Relaxed structures from a DFT study of the reaction O-H* + HfCp(NMe2)3 → O-Hf(C5H5)(NMe2)2* + HNMe2 (first ligand exchange) on hydroxylated monoclinic HfO2(-111), with 2.3 terminal OH and 2.3 bridging OH per nm²

They can include metastable forms and reference structures, such as a clean host or a free molecule. Learned potentials proposed many of the starting structures, and made any amorphous part.

A slab (C11H35Hf37N3O78), relaxed in r2SCAN+rVV10 with the first 45 atoms held:
164
Lattice="11.8704 0 0 -4.9449 11.0328 0 0 0 30" pbc="T T F"
H 5.751 0.775 6.004
H 0.148 4.439 6
H 6.411 8.122 6.001
O 6.536 0.742 6.556
O 0.933 4.409 6.553
O 7.196 8.091 6.554
H 7.313 2.317 6.789
H 1.708 5.995 6.787
H -3.897 9.674 6.787
O 7.827 3.063 7.194
O 2.221 6.74 7.193
O -3.384 10.418 7.194
O 10.59 0.437 7.717
O 4.985 4.115 7.717
O -0.62 7.793 7.717
O 4.18 0.523 7.891
O -1.425 4.201 7.891
O 4.84 7.878 7.891
O 1.743 1.992 8.309
Hf 9.5 2.307 8.263
O 8.008 5.67 8.308
Hf 3.895 5.984 8.263
O 2.403 9.348 8.307
Hf -1.71 9.662 8.263
Hf 6.26 0.164 8.485
O 8.253 0.694 8.528
Hf 3.756 2.563 8.468
Hf 0.655 3.841 8.484
O 2.648 4.372 8.528
Hf -1.849 6.241 8.467
Hf 6.92 7.519 8.484
O -2.957 8.05 8.527
Hf 4.416 9.918 8.467
Hf 0.508 0.409 8.787
Hf 6.774 4.087 8.787
Hf 1.168 7.764 8.787
O 5.817 2.115 9.188
O 0.213 5.793 9.187
O 6.478 9.47 9.187
O -0.555 2.245 9.378
O 5.71 5.923 9.378
O 0.105 9.6 9.378
O 8.502 3.201 9.729
O 2.897 6.879 9.728
O -2.708 10.556 9.728
O 3.703 2.776 10.431
O -1.905 6.454 10.435
O 4.362 10.12 10.429
O 6.614 0.142 10.786
O 1.013 3.836 10.781
O 7.277 7.509 10.797
O 0.202 0.296 10.94
O 6.471 3.987 10.946
O 0.863 7.652 10.939
Hf 5.494 1.979 11.292
Hf -0.11 5.657 11.287
Hf 6.156 9.327 11.286
Hf -0.268 2.283 11.533
O 4.223 0.412 11.592
O -1.387 4.095 11.585
Hf 5.998 5.968 11.597
O 4.885 7.763 11.593
Hf 0.384 9.63 11.552
O 9.632 1.675 11.699
O 4.032 5.36 11.709
O -1.593 9.036 11.685
Hf -2.696 10.856 11.743
Hf 8.507 3.506 11.756
Hf 2.919 7.172 11.763
Hf 8.357 0.116 11.969
Hf 2.76 3.798 11.977
Hf -2.853 7.47 11.997
O 1.779 1.801 12.332
O 8.028 5.482 12.361
O 2.42 9.139 12.354
O 7.234 1.955 12.492
O 1.636 5.635 12.516
O -3.982 9.314 12.527
O 4.548 2.99 12.84
O -1.056 6.672 12.838
O 5.186 10.286 12.841
O -0.25 2.607 13.542
O 6.007 6.305 13.647
O 0.37 9.899 13.586
O 8.807 3.522 13.913
O -2.366 10.896 13.902
O 3.239 7.203 13.962
O 3.078 11.031 14.049
O 2.444 3.663 14.069
O -3.181 7.349 14.103
Hf 1.487 1.706 14.479
Hf 7.716 5.388 14.53
Hf 2.123 9.031 14.491
O 5.59 1.37 14.74
O 0.204 0.158 14.766
Hf 7.585 1.92 14.78
Hf 4.501 3.193 14.804
O 0.015 5.062 14.758
Hf 2.01 5.6 14.795
Hf -1.096 6.869 14.793
Hf -3.57 9.348 14.765
Hf 5.149 10.597 14.778
Hf -1.252 3.465 15.012
O 6.507 3.76 14.965
O 0.923 7.432 15.023
O 6.322 8.806 15.044
Hf -0.606 10.811 15.08
Hf 5.022 7.186 15.231
O -1.523 8.851 15.347
O 9.666 1.568 15.399
O 4.068 5.232 15.441
O 3.902 9.073 15.514
O 3.265 1.671 15.573
O -2.324 5.314 15.569
O 0.405 2.667 16.087
O 1.08 10.044 16.113
O 6.828 6.331 16.169
H 0.931 3.435 16.465
H 1.605 10.806 16.492
O 7.302 1.268 16.692
O 1.71 4.872 16.706
O -3.391 9.923 16.731
H -4.022 10.59 17.019
H 5.195 4.424 17.135
H 2.542 4.7 17.154
H 8.046 1.319 17.297
H 2.725 7.682 17.295
H 7.876 4.092 17.373
H -3.332 8.236 17.55
H -2.165 6.075 17.564
H 4.665 9.583 17.575
N 4.813 7.469 17.678
H 6.302 8.988 17.78
C 5.73 4.167 18.044
C 3.409 7.276 18.051
H -1.215 7.485 18.118
C 5.258 8.816 18.082
C 7.159 4.066 18.185
H 3.187 6.221 18.187
Hf 6.573 6.411 18.22
C -2.074 6.839 18.336
N -3.317 7.642 18.396
H 3.174 7.799 18.984
H 5.164 8.962 19.165
H -2.381 9.341 19.229
C 5.159 3.748 19.263
H -1.906 6.355 19.298
C 7.409 3.555 19.48
H 4.102 3.754 19.495
C -3.197 8.657 19.47
H -4.122 9.224 19.552
H 8.389 3.369 19.898
C 6.188 3.35 20.129
N 6.438 6.578 20.287
H 4.356 6.917 20.317
H -3.003 8.168 20.419
H 8.425 6.061 20.772
C 5.187 6.746 20.998
H 6.06 3.008 21.146
C 7.466 6.264 21.253
H 4.945 5.847 21.584
H 5.228 7.593 21.702
H 7.202 5.36 21.821
H 7.608 7.077 21.983

A slab (C11H35Hf37N3O78), relaxed in r2SCAN+rVV10 with the first 45 atoms held:
164
Lattice="11.8704 0 0 -4.9449 11.0328 0 0 0 30" pbc="T T F"
H 5.751 0.775 6.004
H 0.148 4.439 6
H 6.411 8.122 6.001
O 6.536 0.742 6.556
O 0.933 4.409 6.553
O 7.196 8.091 6.554
H 7.313 2.317 6.789
H 1.708 5.995 6.787
H -3.897 9.674 6.787
O 7.827 3.063 7.194
O 2.221 6.74 7.193
O -3.384 10.418 7.194
O 10.59 0.437 7.717
O 4.985 4.115 7.717
O -0.62 7.793 7.717
O 4.18 0.523 7.891
O -1.425 4.201 7.891
O 4.84 7.878 7.891
O 1.743 1.992 8.309
Hf 9.5 2.307 8.263
O 8.008 5.67 8.308
Hf 3.895 5.984 8.263
O 2.403 9.348 8.307
Hf -1.71 9.662 8.263
Hf 6.26 0.164 8.485
O 8.253 0.694 8.528
Hf 3.756 2.563 8.468
Hf 0.655 3.841 8.484
O 2.648 4.372 8.528
Hf -1.849 6.241 8.467
Hf 6.92 7.519 8.484
O -2.957 8.05 8.527
Hf 4.416 9.918 8.467
Hf 0.508 0.409 8.787
Hf 6.774 4.087 8.787
Hf 1.168 7.764 8.787
O 5.817 2.115 9.188
O 0.213 5.793 9.187
O 6.478 9.47 9.187
O -0.555 2.245 9.378
O 5.71 5.923 9.378
O 0.105 9.6 9.378
O 8.502 3.201 9.729
O 2.897 6.879 9.728
O -2.708 10.556 9.728
O 3.703 2.775 10.43
O -1.905 6.453 10.435
O 4.362 10.12 10.429
O 6.613 0.141 10.786
O 1.012 3.837 10.781
O 7.277 7.509 10.797
O 0.202 0.296 10.94
O 6.471 3.987 10.946
O 0.863 7.652 10.939
Hf 5.495 1.978 11.292
Hf -0.111 5.657 11.288
Hf 6.156 9.328 11.286
Hf -0.268 2.283 11.533
O 4.223 0.411 11.593
O -1.387 4.095 11.585
Hf 5.998 5.968 11.597
O 4.885 7.763 11.594
Hf 0.384 9.629 11.552
O 9.633 1.674 11.699
O 4.031 5.36 11.707
O -1.593 9.036 11.683
Hf -2.696 10.856 11.743
Hf 8.507 3.505 11.755
Hf 2.919 7.172 11.763
Hf 8.357 0.116 11.97
Hf 2.76 3.798 11.976
Hf -2.853 7.47 11.997
O 1.778 1.801 12.332
O 8.028 5.482 12.361
O 2.422 9.139 12.355
O 7.235 1.954 12.491
O 1.636 5.635 12.518
O -3.982 9.314 12.526
O 4.548 2.992 12.837
O -1.055 6.671 12.838
O 5.185 10.287 12.841
O -0.25 2.608 13.542
O 6.006 6.303 13.647
O 0.369 9.894 13.586
O 8.807 3.522 13.914
O -2.367 10.896 13.901
O 3.239 7.201 13.963
O 2.445 3.663 14.068
O -3.181 7.349 14.102
O 3.077 11.031 14.051
Hf 1.486 1.706 14.479
Hf 7.717 5.388 14.527
Hf 2.124 9.03 14.491
O 5.588 1.368 14.729
O 0.203 0.158 14.766
Hf 7.586 1.921 14.783
Hf 4.501 3.192 14.8
O 0.015 5.062 14.762
Hf 2.01 5.598 14.794
Hf -1.096 6.87 14.793
Hf -3.571 9.348 14.766
Hf 5.147 10.597 14.779
Hf -1.253 3.464 15.012
O 6.506 3.759 14.959
O 0.923 7.431 15.025
O 6.321 8.805 15.041
Hf -0.607 10.812 15.078
Hf 5.021 7.184 15.232
O -1.526 8.85 15.347
O 9.665 1.568 15.398
O 4.07 5.229 15.443
O 3.901 9.073 15.515
O 3.265 1.67 15.572
O -2.324 5.315 15.569
O 0.406 2.666 16.087
O 1.079 10.045 16.113
O 6.83 6.333 16.167
H 0.933 3.435 16.463
H 1.601 10.806 16.494
O 7.286 1.276 16.692
O 1.718 4.863 16.706
O -3.393 9.925 16.731
H -4.023 10.594 17.017
H 5.259 4.385 17.129
H 2.555 4.679 17.139
H 7.992 1.364 17.336
H 7.951 4.146 17.346
H 2.733 7.772 17.343
H -2.161 6.094 17.561
H -3.342 8.247 17.555
H 4.674 9.578 17.594
N 4.813 7.463 17.677
H 6.312 8.974 17.762
C 5.807 4.139 18.034
H 3.151 6.24 18.131
C 3.409 7.293 18.062
H -1.223 7.512 18.115
C 5.274 8.803 18.083
C 7.239 4.071 18.16
Hf 6.577 6.405 18.217
C -2.075 6.857 18.335
N -3.325 7.649 18.398
H 3.207 7.762 19.03
C 5.258 3.679 19.249
H 5.199 8.942 19.169
H -2.399 9.349 19.243
H -1.9 6.371 19.295
C 7.514 3.545 19.442
H 4.202 3.65 19.487
C -3.215 8.662 19.476
H 7.729 9.226 19.553
H 8.503 3.381 19.85
C 6.304 3.293 20.097
N 6.45 6.534 20.286
H 4.353 6.774 20.298
H -3.026 8.171 20.425
H 8.448 6.075 20.783
C 5.186 6.645 20.987
H 6.196 2.929 21.109
C 7.481 6.243 21.258
H 4.982 5.735 21.572
H 5.181 7.493 21.69
H 7.24 5.326 21.815
H 7.592 7.054 21.996

A slab (C11H35Hf37N3O78), relaxed in r2SCAN+rVV10 with the first 45 atoms held:
164
Lattice="11.8704 0 0 -4.9449 11.0328 0 0 0 30" pbc="T T F"
H 5.751 0.775 6.004
H 0.148 4.439 6
H 6.411 8.122 6.001
O 6.536 0.742 6.556
O 0.933 4.409 6.553
O 7.196 8.091 6.554
H 7.313 2.317 6.789
H 1.708 5.995 6.787
H -3.897 9.674 6.787
O 7.827 3.063 7.194
O 2.221 6.74 7.193
O -3.384 10.418 7.194
O 10.59 0.437 7.717
O 4.985 4.115 7.717
O -0.62 7.793 7.717
O 4.18 0.523 7.891
O -1.425 4.201 7.891
O 4.84 7.878 7.891
O 1.743 1.992 8.309
Hf 9.5 2.307 8.263
O 8.008 5.67 8.308
Hf 3.895 5.984 8.263
O 2.403 9.348 8.307
Hf -1.71 9.662 8.263
Hf 6.26 0.164 8.485
O 8.253 0.694 8.528
Hf 3.756 2.563 8.468
Hf 0.655 3.841 8.484
O 2.648 4.372 8.528
Hf -1.849 6.241 8.467
Hf 6.92 7.519 8.484
O -2.957 8.05 8.527
Hf 4.416 9.918 8.467
Hf 0.508 0.409 8.787
Hf 6.774 4.087 8.787
Hf 1.168 7.764 8.787
O 5.817 2.115 9.188
O 0.213 5.793 9.187
O 6.478 9.47 9.187
O -0.555 2.245 9.378
O 5.71 5.923 9.378
O 0.105 9.6 9.378
O 8.502 3.201 9.729
O 2.897 6.879 9.728
O -2.708 10.556 9.728
O 3.703 2.78 10.432
O -1.905 6.45 10.433
O 4.362 10.12 10.43
O 6.613 0.143 10.787
O 1.015 3.835 10.783
O 7.276 7.509 10.795
O 0.203 0.296 10.939
O 6.469 3.986 10.947
O 0.864 7.652 10.939
Hf 5.492 1.981 11.295
Hf -0.108 5.655 11.285
Hf 6.155 9.327 11.286
Hf -0.268 2.281 11.532
O 4.223 0.411 11.593
O -1.385 4.093 11.589
Hf 5.998 5.968 11.598
O 4.884 7.763 11.594
Hf 0.385 9.63 11.552
O 9.633 1.675 11.697
O 4.031 5.36 11.712
O -1.593 9.035 11.681
Hf -2.695 10.853 11.741
Hf 8.507 3.505 11.754
Hf 2.918 7.172 11.763
Hf 8.357 0.116 11.97
Hf 2.761 3.798 11.984
Hf -2.855 7.469 11.991
O 1.782 1.798 12.332
O 8.03 5.481 12.357
O 2.422 9.14 12.354
O 7.235 1.956 12.493
O 1.636 5.635 12.52
O -3.982 9.313 12.525
O 4.54 2.988 12.846
O -1.054 6.674 12.829
O 5.187 10.289 12.842
O -0.248 2.596 13.543
O 6.012 6.309 13.644
O 0.371 9.893 13.585
O 8.811 3.522 13.912
O -2.367 10.889 13.9
O 3.237 7.21 13.966
O 2.432 3.658 14.085
O -3.179 7.348 14.097
O 3.079 11.032 14.051
Hf 1.495 1.694 14.472
Hf 7.715 5.387 14.527
Hf 2.125 9.03 14.494
O 5.591 1.365 14.734
O 0.207 0.155 14.778
Hf 7.585 1.919 14.784
Hf 4.497 3.193 14.814
O 0.009 5.06 14.76
Hf 2.026 5.601 14.801
Hf -1.098 6.871 14.779
Hf -3.57 9.343 14.767
Hf 5.149 10.598 14.781
Hf -1.254 3.463 15.002
O 6.508 3.757 14.951
O 0.921 7.429 15.025
O 6.321 8.803 15.037
Hf -0.603 10.811 15.079
Hf 5.024 7.188 15.234
O -1.525 8.848 15.347
O 9.672 1.571 15.401
O 4.073 5.222 15.404
O 3.905 9.077 15.517
O 3.265 1.657 15.571
O -2.323 5.316 15.57
O 0.423 2.667 16.094
O 1.079 10.04 16.115
O 6.833 6.329 16.164
H 0.99 3.384 16.468
H 1.603 10.802 16.497
O 7.291 1.261 16.689
O -3.402 9.899 16.739
O 1.757 5.013 16.758
H -4.034 10.565 17.026
H 5.207 4.403 17.125
H 0.929 5.3 17.153
H 7.991 1.354 17.339
H 7.915 4.121 17.312
H 2.748 7.847 17.387
H -2.178 6.107 17.548
H -3.374 8.249 17.567
H 4.638 9.553 17.62
N 4.808 7.442 17.666
H 6.286 8.973 17.797
H 3.125 6.196 17.915
C 5.771 4.123 18.01
C 3.403 7.242 18.028
C 7.205 4.044 18.127
H -1.251 7.53 18.113
C 5.246 8.78 18.103
Hf 6.56 6.378 18.215
C -2.094 6.862 18.33
N -3.351 7.641 18.405
H 3.209 7.569 19.056
C 5.226 3.648 19.22
H 5.157 8.898 19.19
H -1.912 6.37 19.285
H -2.441 9.34 19.266
C 7.483 3.494 19.399
H 4.171 3.623 19.453
C -3.247 8.64 19.495
H 7.69 9.192 19.583
H 8.473 3.314 19.799
C 6.274 3.239 20.056
N 6.47 6.474 20.285
H 4.369 6.668 20.284
H -3.049 8.14 20.437
H 8.47 6.027 20.779
C 5.2 6.562 20.98
H 6.169 2.857 21.062
C 7.5 6.179 21.254
H 5.012 5.651 21.567
H 5.172 7.415 21.677
H 7.266 5.252 21.798
H 7.603 6.979 22.006

A slab (C11H35Hf37N3O78), relaxed in r2SCAN+rVV10 with the first 45 atoms held:
164
Lattice="11.8704 0 0 -4.9449 11.0328 0 0 0 30" pbc="T T F"
H 5.751 0.775 6.004
H 0.148 4.439 6
H 6.411 8.122 6.001
O 6.536 0.742 6.556
O 0.933 4.409 6.553
O 7.196 8.091 6.554
H 7.313 2.317 6.789
H 1.708 5.995 6.787
H -3.897 9.674 6.787
O 7.827 3.063 7.194
O 2.221 6.74 7.193
O -3.384 10.418 7.194
O 10.59 0.437 7.717
O 4.985 4.115 7.717
O -0.62 7.793 7.717
O 4.18 0.523 7.891
O -1.425 4.201 7.891
O 4.84 7.878 7.891
O 1.743 1.992 8.309
Hf 9.5 2.307 8.263
O 8.008 5.67 8.308
Hf 3.895 5.984 8.263
O 2.403 9.348 8.307
Hf -1.71 9.662 8.263
Hf 6.26 0.164 8.485
O 8.253 0.694 8.528
Hf 3.756 2.563 8.468
Hf 0.655 3.841 8.484
O 2.648 4.372 8.528
Hf -1.849 6.241 8.467
Hf 6.92 7.519 8.484
O -2.957 8.05 8.527
Hf 4.416 9.918 8.467
Hf 0.508 0.409 8.787
Hf 6.774 4.087 8.787
Hf 1.168 7.764 8.787
O 5.817 2.116 9.188
O 0.213 5.793 9.187
O 6.478 9.47 9.187
O -0.556 2.245 9.378
O 5.71 5.923 9.378
O 0.104 9.6 9.378
O 8.502 3.201 9.728
O 2.897 6.879 9.728
O -2.708 10.556 9.728
O 3.697 2.765 10.434
O -1.905 6.442 10.434
O 4.357 10.111 10.432
O 6.612 0.145 10.783
O 1.009 3.83 10.79
O 7.27 7.503 10.795
O 0.204 0.296 10.935
O 6.469 3.983 10.946
O 0.866 7.651 10.938
Hf 5.494 1.978 11.291
Hf -0.113 5.657 11.295
Hf 6.153 9.328 11.29
Hf -0.27 2.274 11.54
Hf 0.39 9.629 11.54
O 4.224 0.412 11.614
O -1.38 4.092 11.62
Hf 5.992 5.962 11.607
O 4.887 7.766 11.625
O 9.623 1.681 11.668
Hf 8.507 3.499 11.746
O 4.02 5.355 11.692
O -1.589 9.037 11.671
Hf -2.699 10.85 11.748
Hf 2.92 7.171 11.759
Hf 8.36 0.121 11.974
Hf 2.756 3.788 11.981
Hf -2.851 7.473 11.982
O 1.769 1.789 12.348
O 2.429 9.143 12.35
O 8.038 5.477 12.352
O 7.233 1.956 12.493
O 1.639 5.634 12.516
O -3.98 9.305 12.511
O 4.551 2.999 12.842
O -1.048 6.694 12.837
O 5.216 10.355 12.84
O -0.288 2.512 13.565
O 5.979 6.215 13.647
O 0.378 9.887 13.57
O 8.791 3.515 13.913
O -2.407 10.874 13.919
O 3.216 7.212 13.965
O 2.417 3.64 14.071
O -3.17 7.337 14.08
O 3.075 11.031 14.053
Hf 1.464 1.676 14.507
Hf 7.72 5.359 14.498
Hf 2.123 9.031 14.49
O 5.596 1.382 14.739
O -0.011 5.057 14.694
Hf 7.586 1.924 14.791
Hf 4.491 3.196 14.8
Hf 1.989 5.595 14.769
Hf -1.107 6.875 14.799
O 6.254 8.751 14.85
Hf -3.615 9.278 14.792
Hf 5.154 10.585 14.792
O 0.245 0.09 14.998
Hf -1.264 3.466 15.015
O 6.503 3.76 15.034
O 0.908 7.431 15.028
Hf -0.601 10.816 15.032
Hf 4.983 7.183 15.244
O 9.655 1.565 15.407
O 4.029 5.218 15.388
O -1.522 8.916 15.389
O 3.889 9.094 15.525
O 3.259 1.657 15.572
O -2.328 5.33 15.565
O 0.391 2.696 16.084
O 6.803 6.354 16.115
O 1.078 10.064 16.104
H 0.899 3.482 16.45
H 7.322 7.072 16.544
H 1.596 10.822 16.485
O 7.321 1.335 16.733
O 1.626 4.913 16.697
O -3.766 8.743 16.75
H 8.143 1.276 17.228
H -2.9 8.701 17.164
H 4.209 4.537 17.281
H 2.378 4.701 17.253
H 2.731 6.657 17.487
N 4.702 7.461 17.6
H 6.273 8.907 17.614
H 6.733 3.955 17.705
H 2.796 8.404 17.791
H 4.608 9.582 17.753
C 3.281 7.444 18
C 5.277 8.762 18.033
H -2.576 6.685 18.189
C 4.63 4.344 18.258
H 8.357 5.206 18.268
C 5.998 4.088 18.483
C 8.674 6.065 18.854
H 3.139 7.26 19.085
H 5.372 8.837 19.136
Hf 5.55 6.418 19.339
N 7.548 6.818 19.365
H -3.305 8.672 19.371
C 3.985 4.455 19.513
H 2.938 4.667 19.682
H -2.541 5.719 19.669
C 6.208 4.053 19.881
C 8.044 7.997 20.063
H 7.154 3.892 20.377
C 4.963 4.273 20.517
H 7.232 8.556 20.527
H 3.538 8.776 20.517
H -3.113 7.716 20.852
N 5.011 7.374 21.077
C 4.013 8.366 21.408
H 4.79 4.317 21.581
H 3.218 7.954 22.049
H 4.463 9.208 21.957
H 6.48 6.212 22.05
C 5.681 6.922 22.283
H 6.145 7.767 22.813
H 4.988 6.435 22.986

A slab (C9H28Hf37N2O78), relaxed in r2SCAN+rVV10 with the first 45 atoms held:
154
Lattice="11.8704 0 0 -4.9449 11.0328 0 0 0 30" pbc="T T F"
H 5.751 0.775 6.004
H 0.148 4.439 6
H 6.411 8.122 6.001
O 6.536 0.742 6.556
O 0.933 4.409 6.553
O 7.196 8.091 6.554
H 7.313 2.317 6.789
H 1.708 5.995 6.787
H -3.897 9.674 6.787
O 7.827 3.063 7.194
O 2.221 6.74 7.193
O -3.384 10.418 7.194
O 10.59 0.437 7.717
O 4.985 4.115 7.717
O -0.62 7.793 7.717
O 4.18 0.523 7.891
O -1.425 4.201 7.891
O 4.84 7.878 7.891
O 1.743 1.992 8.309
Hf 9.5 2.307 8.263
O 8.008 5.67 8.308
Hf 3.895 5.984 8.263
O 2.403 9.348 8.307
Hf -1.71 9.662 8.263
Hf 6.26 0.164 8.485
O 8.253 0.694 8.528
Hf 3.756 2.563 8.468
Hf 0.655 3.841 8.484
O 2.648 4.372 8.528
Hf -1.849 6.241 8.467
Hf 6.92 7.519 8.484
O -2.957 8.05 8.527
Hf 4.416 9.918 8.467
Hf 0.508 0.409 8.787
Hf 6.774 4.087 8.787
Hf 1.168 7.764 8.787
O 5.817 2.115 9.188
O 0.213 5.793 9.187
O 6.478 9.47 9.187
O -0.555 2.245 9.378
O 5.71 5.923 9.378
O 0.105 9.6 9.378
O 8.502 3.201 9.729
O 2.897 6.879 9.728
O -2.708 10.556 9.728
O 3.696 2.753 10.43
O -1.908 6.453 10.44
O 4.359 10.117 10.432
O 6.606 0.144 10.789
O 1.007 3.823 10.79
O 7.285 7.504 10.801
O 0.207 0.293 10.938
O 6.475 3.981 10.936
O 0.866 7.663 10.948
Hf 5.495 1.97 11.286
Hf -0.13 5.67 11.321
Hf 6.159 9.328 11.292
Hf -0.269 2.275 11.531
Hf 6.001 5.963 11.536
O 4.226 0.412 11.634
O -1.385 4.084 11.602
O 4.883 7.773 11.608
Hf 0.384 9.638 11.609
O 9.623 1.68 11.665
Hf 8.512 3.491 11.747
O 4.018 5.366 11.665
Hf 2.9 7.182 11.743
O -1.582 9.03 11.692
Hf -2.686 10.838 11.752
Hf 8.359 0.121 11.972
Hf 2.758 3.805 11.96
Hf -2.813 7.45 12.024
O 1.777 1.775 12.351
O 8.041 5.47 12.364
O 2.42 9.164 12.358
O 7.225 1.945 12.502
O 1.632 5.637 12.502
O -3.964 9.306 12.515
O 4.566 3.014 12.825
O 5.208 10.366 12.832
O -1.06 6.639 12.889
O -0.274 2.549 13.559
O 5.988 6.219 13.564
O 0.335 9.876 13.656
O 8.801 3.487 13.895
O 3.207 7.206 13.898
O 2.422 3.679 14.036
O -2.38 10.859 13.987
O -3.148 7.346 14.142
O 3.094 11.029 14.074
Hf 1.47 1.686 14.474
Hf 7.731 5.348 14.487
Hf 2.1 9.044 14.489
O 6.243 8.753 14.692
O 5.598 1.415 14.824
Hf 7.595 1.927 14.799
Hf 4.507 3.25 14.77
O 0.003 5.052 14.823
Hf 1.991 5.603 14.766
Hf -3.656 9.297 14.764
Hf 5.137 10.566 14.791
O 0.225 0.105 14.978
Hf -1.265 3.442 15.03
O 6.52 3.782 15
Hf -1.107 6.839 14.978
Hf 4.992 7.161 15.009
O 0.923 7.436 14.988
Hf -0.63 10.904 15.239
O 9.676 1.563 15.415
O 4.074 5.262 15.382
O 3.26 1.757 15.493
O 9.485 5.251 15.536
O -1.542 8.912 15.597
O 3.926 9.018 15.566
O 0.432 2.683 16.088
O 6.674 6.406 16.099
O 1.189 10.098 16.085
H 0.972 3.429 16.462
H 7.185 7.158 16.472
H 1.716 10.835 16.488
O 1.816 4.935 16.704
O -3.842 8.792 16.702
O 7.383 1.369 16.755
H 2.668 4.862 17.144
H 8.22 1.326 17.225
N -0.951 6.93 17.335
H 0.42 8.566 17.335
H 1.64 0.531 17.394
H 1.166 7 17.518
H -0.286 4.952 17.645
N -1.312 10.798 17.579
H 2.871 1.752 17.692
Hf -2.182 8.735 17.696
C 0.288 7.585 17.802
C 2.569 0.732 17.934
H -2.041 5.198 17.854
H 5.272 1.057 18.038
C -1.058 5.633 18.017
C 4.797 0.139 18.408
H 0.611 10.393 18.413
H 0.304 7.688 18.894
H 6.818 7.934 18.924
H 2.357 0.693 19.006
H -0.893 5.737 19.096
H 4.49 0.328 19.443
C 7.769 8.178 19.37
H 8.757 6.204 19.505
C -3.064 7.271 19.64
H -4.217 10.381 19.557
C -3.648 9.473 19.679
C -1.965 8.004 20.158
C -2.327 9.365 20.18
H -1.034 7.591 20.511
H -1.716 10.174 20.548

A slab (C9H28Hf37N2O78), relaxed in r2SCAN+rVV10 with the first 45 atoms held:
154
Lattice="11.8704 0 0 -4.9449 11.0328 0 0 0 30" pbc="T T F"
H 5.751 0.775 6.004
H 0.148 4.439 6
H 6.411 8.122 6.001
O 6.536 0.742 6.556
O 0.933 4.409 6.553
O 7.196 8.091 6.554
H 7.313 2.317 6.789
H 1.708 5.995 6.787
H -3.897 9.674 6.787
O 7.827 3.063 7.194
O 2.221 6.74 7.193
O -3.384 10.418 7.194
O 10.59 0.437 7.717
O 4.985 4.115 7.717
O -0.62 7.793 7.717
O 4.18 0.523 7.891
O -1.425 4.201 7.891
O 4.84 7.878 7.891
O 1.743 1.992 8.309
Hf 9.5 2.307 8.263
O 8.008 5.67 8.308
Hf 3.895 5.984 8.263
O 2.403 9.348 8.307
Hf -1.71 9.662 8.263
Hf 6.26 0.164 8.485
O 8.253 0.694 8.528
Hf 3.756 2.563 8.468
Hf 0.655 3.841 8.484
O 2.648 4.372 8.528
Hf -1.849 6.241 8.467
Hf 6.92 7.519 8.484
O -2.957 8.05 8.527
Hf 4.416 9.918 8.467
Hf 0.508 0.409 8.787
Hf 6.774 4.087 8.787
Hf 1.168 7.764 8.787
O 5.817 2.115 9.188
O 0.213 5.793 9.187
O 6.478 9.47 9.187
O -0.555 2.245 9.378
O 5.71 5.923 9.378
O 0.105 9.6 9.378
O 8.502 3.201 9.729
O 2.897 6.879 9.728
O -2.708 10.556 9.728
O 3.697 2.752 10.429
O -1.906 6.456 10.439
O 4.359 10.122 10.433
O 6.608 0.143 10.791
O 1.008 3.822 10.789
O 7.285 7.506 10.801
O 0.206 0.294 10.938
O 6.475 3.981 10.937
O 0.867 7.664 10.948
Hf 5.498 1.969 11.284
Hf -0.131 5.67 11.321
Hf 6.157 9.33 11.293
Hf -0.269 2.276 11.532
Hf 6.003 5.964 11.536
O 4.227 0.41 11.632
O -1.387 4.085 11.593
O 4.882 7.773 11.603
Hf 0.385 9.638 11.609
O 9.624 1.68 11.672
Hf 8.511 3.492 11.748
O 4.019 5.363 11.666
Hf 2.901 7.179 11.741
O -1.58 9.03 11.695
Hf -2.685 10.838 11.751
Hf 8.358 0.123 11.98
Hf 2.757 3.803 11.957
Hf -2.813 7.451 12.023
O 1.779 1.773 12.349
O 8.042 5.473 12.361
O 2.421 9.162 12.358
O 7.225 1.946 12.504
O 1.632 5.636 12.5
O -3.963 9.307 12.516
O 4.564 3.004 12.822
O 5.201 10.36 12.836
O -1.058 6.639 12.889
O -0.259 2.572 13.555
O 5.991 6.225 13.562
O 0.34 9.883 13.662
O 8.802 3.502 13.897
O 3.209 7.203 13.895
O 2.425 3.681 14.034
O -2.372 10.86 13.985
O -3.143 7.348 14.141
O 3.079 11.022 14.089
Hf 1.47 1.688 14.472
Hf 7.734 5.351 14.486
Hf 2.111 9.037 14.483
O 6.249 8.748 14.696
Hf 7.62 1.937 14.811
Hf 4.508 3.252 14.763
O 0.005 5.054 14.825
Hf 1.992 5.603 14.765
Hf -3.653 9.297 14.763
Hf 5.137 10.564 14.796
O 5.605 1.421 14.865
O 0.232 0.103 14.97
Hf -1.263 3.441 15.034
O 6.515 3.789 14.985
Hf -1.104 6.838 14.978
Hf 4.996 7.16 15.012
O 0.925 7.438 14.987
Hf -0.628 10.907 15.232
O 9.698 1.544 15.336
O 4.076 5.261 15.383
O 3.259 1.759 15.493
O 9.488 5.255 15.537
O -1.535 8.916 15.604
O 3.926 9.007 15.566
O 0.434 2.681 16.088
O 6.675 6.403 16.102
O 1.204 10.095 16.099
H 0.972 3.426 16.464
H 7.186 7.156 16.472
H 1.766 10.782 16.507
O 1.817 4.942 16.705
O -3.837 8.781 16.7
O 7.531 1.612 16.803
H 2.671 4.881 17.142
H 6.74 1.885 17.274
N -0.949 6.927 17.338
H 1.616 0.491 17.389
H 0.401 8.583 17.367
H 1.17 7.025 17.497
H -0.271 4.954 17.64
N -1.32 10.804 17.585
H 2.819 1.741 17.679
Hf -2.181 8.727 17.698
H -2.027 5.184 17.846
C 0.286 7.587 17.809
C 2.539 0.716 17.93
C -1.049 5.626 18.014
H 5.132 1.159 18.129
C 4.763 0.165 18.427
H 0.643 10.493 18.359
H 0.313 7.659 18.903
H 6.823 7.892 18.909
H 2.322 0.682 19.002
H -0.886 5.726 19.093
C 7.769 8.147 19.361
H 4.471 0.257 19.478
H 8.782 6.186 19.501
C -3.055 7.254 19.637
H -4.249 10.348 19.551
C -3.668 9.448 19.674
C -1.969 8 20.162
C -2.349 9.356 20.184
H -1.035 7.598 20.521
H -1.755 10.171 20.565
